Relaxed surfaces of MgAgSb (I-4c2)

Miller indices refer to the conventional cell with roughly a = 9.1 Å, c = 12.7 Å. A slab's termination, or an adsorbate's site, needn't be the most stable one. Unless it was free, the lattice is the bulk crystal's, which may come from another functional.

A (001) slab (16 Ag, 16 Mg and 16 Sb atoms), relaxed in r2SCAN+rVV10:
48
Lattice="9.1867 0 0 0 9.1867 0 0 0 26.9684" pbc="T T F"
Ag 0 0 7.861
Sb 2.514 0.41 8.536
Sb 6.886 4.19 8.529
Sb 2.3 4.997 8.529
Sb 6.673 8.776 8.536
Mg 4.931 2.014 8.8
Mg 4.256 7.173 8.8
Mg 0.305 2.879 8.931
Mg 8.881 6.307 8.931
Ag 7.224 1.903 10.327
Ag 1.963 7.283 10.327
Ag 2.622 2.63 10.372
Ag 4.593 4.593 10.397
Ag 6.565 6.557 10.372
Ag 0 0 10.668
Mg 7.169 4.258 11.929
Mg 2.017 4.929 11.929
Mg 2.594 0.313 12.038
Sb 4.888 2.12 12.042
Sb 4.298 7.066 12.042
Mg 6.593 8.873 12.038
Sb 0.288 2.473 12.092
Sb 8.899 6.714 12.092
Ag 4.593 4.593 13.393
Ag 0 0 13.576
Sb 6.714 0.295 14.927
Mg 4.28 2 14.931
Sb 2.12 4.305 14.876
Sb 7.066 4.881 14.876
Mg 4.907 7.187 14.931
Sb 2.473 8.892 14.927
Mg 8.851 2.576 15.039
Mg 0.336 6.611 15.039
Ag 4.593 4.593 16.3
Ag 0 0 16.571
Ag 1.964 1.972 16.596
Ag 6.497 2.631 16.642
Ag 2.69 6.556 16.642
Ag 7.223 7.215 16.596
Mg 1.714 4.288 18.037
Mg 7.473 4.899 18.037
Mg 6.607 0.338 18.168
Mg 2.579 8.849 18.168
Sb 4.183 2.079 18.432
Sb 8.783 2.293 18.439
Sb 0.404 6.894 18.439
Sb 5.004 7.107 18.432
Ag 4.593 4.593 19.107

A (001) slab (16 Ag, 16 Mg and 16 Sb atoms), relaxed in r2SCAN+rVV10 with the first 24 atoms held:
48
Lattice="9.1867 0 0 0 9.1867 0 0 0 25.5375" pbc="T T F"
Ag 0 0 10.342
Ag 2.019 2.019 10.342
Ag 6.612 2.575 10.342
Ag 4.593 4.593 10.342
Ag 2.575 6.612 10.342
Ag 7.168 7.168 10.342
Sb 4.346 2.146 12.019
Sb 8.94 2.447 12.019
Sb 0.247 6.739 12.019
Sb 4.84 7.041 12.019
Mg 6.611 0.255 12.053
Mg 2.018 4.338 12.053
Mg 7.169 4.848 12.053
Mg 2.576 8.932 12.053
Ag 0 0 13.484
Ag 4.593 4.593 13.484
Sb 2.447 0.247 14.95
Mg 4.848 2.018 14.915
Mg 0.255 2.576 14.915
Sb 7.041 4.346 14.95
Sb 2.146 4.84 14.95
Mg 8.932 6.611 14.915
Mg 4.338 7.169 14.915
Sb 6.739 8.94 14.95
Ag 0 0 7.529
Ag 4.593 4.593 7.529
Sb 6.702 0.35 8.442
Sb 2.109 4.243 8.442
Sb 7.078 4.943 8.442
Sb 2.485 8.837 8.442
Mg 4.279 1.947 8.802
Mg 8.872 2.646 8.802
Mg 0.315 6.54 8.802
Mg 4.908 7.24 8.802
Ag 0 0 16.563
Ag 7.24 1.987 16.637
Ag 2.646 2.606 16.637
Ag 4.593 4.593 16.563
Ag 6.54 6.581 16.637
Ag 1.947 7.199 16.637
Mg 2.865 0.305 18.144
Mg 7.459 4.289 18.144
Mg 1.728 4.898 18.144
Mg 6.321 8.882 18.144
Sb 0.448 2.245 18.427
Sb 5.041 2.348 18.427
Sb 4.145 6.839 18.427
Sb 8.739 6.941 18.427

A (110) slab (16 Ag, 16 Mg and 16 Sb atoms), relaxed in r2SCAN+rVV10:
48
Lattice="9.0382 0 0 -0.2994 9.0332 0 0 0 26.6059" pbc="T T F"
Ag 6.554 6.775 7.548
Sb 1.938 0.034 8.151
Sb 2.431 4.482 8.151
Sb 6.408 0.242 8.293
Sb 7 4.274 8.293
Mg 8.824 1.992 8.386
Mg 4.583 2.525 8.386
Mg 0.339 6.499 8.615
Mg 3.731 7.051 8.615
Ag 4.172 0.307 10.115
Ag 0.198 4.209 10.115
Ag 4.644 4.755 10.064
Ag 8.464 8.795 10.064
Ag 2.185 2.258 10.16
Ag 6.554 6.775 10.348
Mg 6.479 0.294 11.789
Mg 6.928 4.223 11.789
Sb -0.008 6.541 11.796
Sb 4.078 7.009 11.796
Sb 8.831 2.012 11.873
Sb 4.577 2.504 11.873
Mg 2.358 4.713 11.856
Mg 1.712 8.837 11.856
Ag 6.554 6.775 13.24
Ag 2.185 2.258 13.366
Sb 7.02 0.14 14.732
Sb 6.387 4.376 14.732
Mg 4.748 1.969 14.817
Mg 8.66 2.548 14.817
Sb 1.868 4.725 14.81
Mg 4.106 6.521 14.75
Mg -0.036 7.029 14.75
Sb 2.202 8.825 14.81
Ag 2.185 2.258 16.258
Ag 6.554 6.775 16.446
Ag 0.229 0.282 16.542
Ag 4.14 4.235 16.542
Ag 8.57 4.854 16.491
Ag 4.538 8.696 16.491
Mg 1.816 5.07 17.991
Mg 2.254 8.48 17.991
Mg 7.041 0.148 18.22
Mg 6.367 4.369 18.22
Sb 4.699 1.896 18.312
Sb 8.709 2.621 18.312
Sb 4.34 6.455 18.455
Sb 8.769 7.095 18.455
Ag 2.185 2.258 19.058

A (100) slab (24 Ag, 24 Mg and 24 Sb atoms), relaxed in r2SCAN+rVV10 with the first 24 atoms held:
72
Lattice="9.1867 0 0 0 12.5684 0 0 0 26.4172" pbc="T T F"
Mg 2.018 1.431 11.793
Sb 2.146 4.819 11.801
Mg 7.169 7.715 11.793
Sb 7.041 11.103 11.801
Ag 4.593 0 12.048
Ag 4.593 3.142 12.048
Ag 4.593 6.284 12.048
Ag 4.593 9.426 12.048
Mg 7.169 1.431 12.303
Sb 7.041 4.819 12.295
Mg 2.018 7.715 12.303
Sb 2.146 11.103 12.295
Ag 2.575 3.142 14.067
Mg 0.255 4.853 14.066
Ag 6.612 9.426 14.067
Mg 8.932 11.138 14.066
Sb 0.247 1.465 14.194
Sb 8.94 7.75 14.194
Sb 4.84 1.465 14.495
Sb 4.346 7.75 14.495
Ag 7.168 3.142 14.623
Mg 4.848 4.853 14.624
Ag 2.019 9.426 14.623
Mg 4.338 11.138 14.624
Sb 2.485 4.604 6.908
Sb 6.701 10.888 6.908
Sb 6.916 4.458 7.394
Sb 2.27 10.742 7.394
Ag 0.185 3.081 7.586
Ag 0.15 5.965 7.575
Ag 9.002 9.365 7.586
Ag 9.037 12.249 7.575
Mg 2.265 1.102 7.736
Mg 6.922 7.387 7.736
Mg 6.788 1.277 7.782
Mg 2.398 7.561 7.782
Mg 4.515 4.874 8.929
Mg 4.671 11.158 8.929
Ag 2.24 3.286 9.514
Ag 6.947 9.57 9.514
Sb 4.46 1.429 9.552
Sb 4.727 7.713 9.552
Sb 9.029 1.411 9.88
Sb 0.157 7.696 9.88
Ag 6.674 3.181 10.017
Ag 2.513 9.465 10.017
Mg 8.955 4.774 10.072
Mg 0.231 11.058 10.072
Mg 2.792 1.394 16.523
Sb 2.388 4.786 16.514
Mg 6.394 7.678 16.523
Sb 6.799 11.071 16.514
Ag 0.009 2.993 16.613
Ag 9.178 9.277 16.613
Ag 9.149 0.174 16.675
Ag 0.037 6.458 16.675
Mg 6.481 1.35 16.947
Sb 6.872 4.846 16.871
Mg 2.705 7.634 16.947
Sb 2.315 11.13 16.871
Mg 4.471 4.846 18.559
Mg 4.716 11.13 18.559
Ag 2.087 2.966 18.665
Ag 7.1 9.25 18.665
Mg 9.072 4.784 18.944
Mg 0.115 11.068 18.944
Sb 4.404 1.475 19.007
Ag 6.681 3.045 19.038
Sb 4.783 7.76 19.007
Ag 2.506 9.329 19.038
Sb 8.995 1.557 19.297
Sb 0.192 7.841 19.297

A (112) slab (24 Ag, 24 Mg and 24 Sb atoms), relaxed in r2SCAN+rVV10 with the first 24 atoms held:
72
Lattice="9.0382 0 0 0 12.9919 0 0 0 26.2165" pbc="T T F"
Mg 4.824 8.137 11.717
Mg 0.783 2.002 11.789
Sb 4.917 4.94 11.759
Sb 0.698 11.087 11.755
Ag 7.452 0 11.878
Ag 7.452 3.641 11.878
Ag 7.452 6.496 11.878
Ag 7.452 9.351 11.878
Mg 5.083 2.002 11.967
Sb 0.949 4.94 11.998
Mg 1.042 8.137 12.04
Sb 5.168 11.087 12.002
Mg 2.834 11.351 13.773
Ag 0.466 0 13.863
Sb 2.879 1.556 13.865
Mg 3.093 4.494 14.024
Ag 5.268 0 14.137
Ag 5.268 6.496 14.137
Sb 3.131 8.401 14.108
Sb 7.405 1.905 14.165
Mg 7.442 10.99 14.249
Ag 1.031 6.496 14.41
Sb 7.656 8.052 14.408
Mg 7.701 4.855 14.5
Sb 5.11 4.727 6.884
Sb 0.509 4.785 7.002
Sb 0.307 11.698 6.974
Sb 5.225 11.781 7.236
Ag 2.81 3.206 7.404
Mg 0.409 1.866 7.54
Ag 2.755 10.419 7.464
Ag 2.7 0.187 7.571
Ag 2.794 6.21 7.617
Mg 5.214 1.894 7.749
Mg 0.53 8.852 7.768
Mg 5.08 8.968 7.887
Mg 7.289 4.626 8.69
Mg 7.419 11.108 9.116
Ag 5.047 6.349 9.287
Sb 7.34 8.099 9.309
Ag 0.553 6.289 9.509
Sb 7.472 1.857 9.607
Sb 2.782 8.355 9.568
Ag 0.564 12.888 9.645
Mg 2.813 4.509 9.821
Sb 2.96 1.632 9.933
Ag 5.351 12.941 9.896
Mg 3.031 11.374 10.039
Mg 0.272 1.747 16.328
Sb 0.573 11.405 16.343
Ag 3.085 12.971 16.281
Ag 3.095 2.762 16.386
Sb 5.281 4.676 16.399
Ag 3.094 6.857 16.419
Ag 3.044 9.924 16.428
Sb 0.9 4.63 16.545
Mg 5.669 8.504 16.486
Sb 5.507 11.382 16.532
Mg 5.827 1.777 16.647
Mg 0.508 8.528 16.611
Mg 7.569 4.743 18.268
Ag 5.174 6.624 18.426
Mg 7.671 10.907 18.414
Ag 0.962 0.197 18.489
Mg 3.117 4.534 18.535
Ag 0.943 6.605 18.51
Mg 3.268 11.428 18.745
Ag 5.704 0.083 18.778
Sb 7.79 1.871 18.793
Sb 7.569 8.009 18.751
Sb 3.314 1.496 19.022
Sb 3.053 8.368 18.959
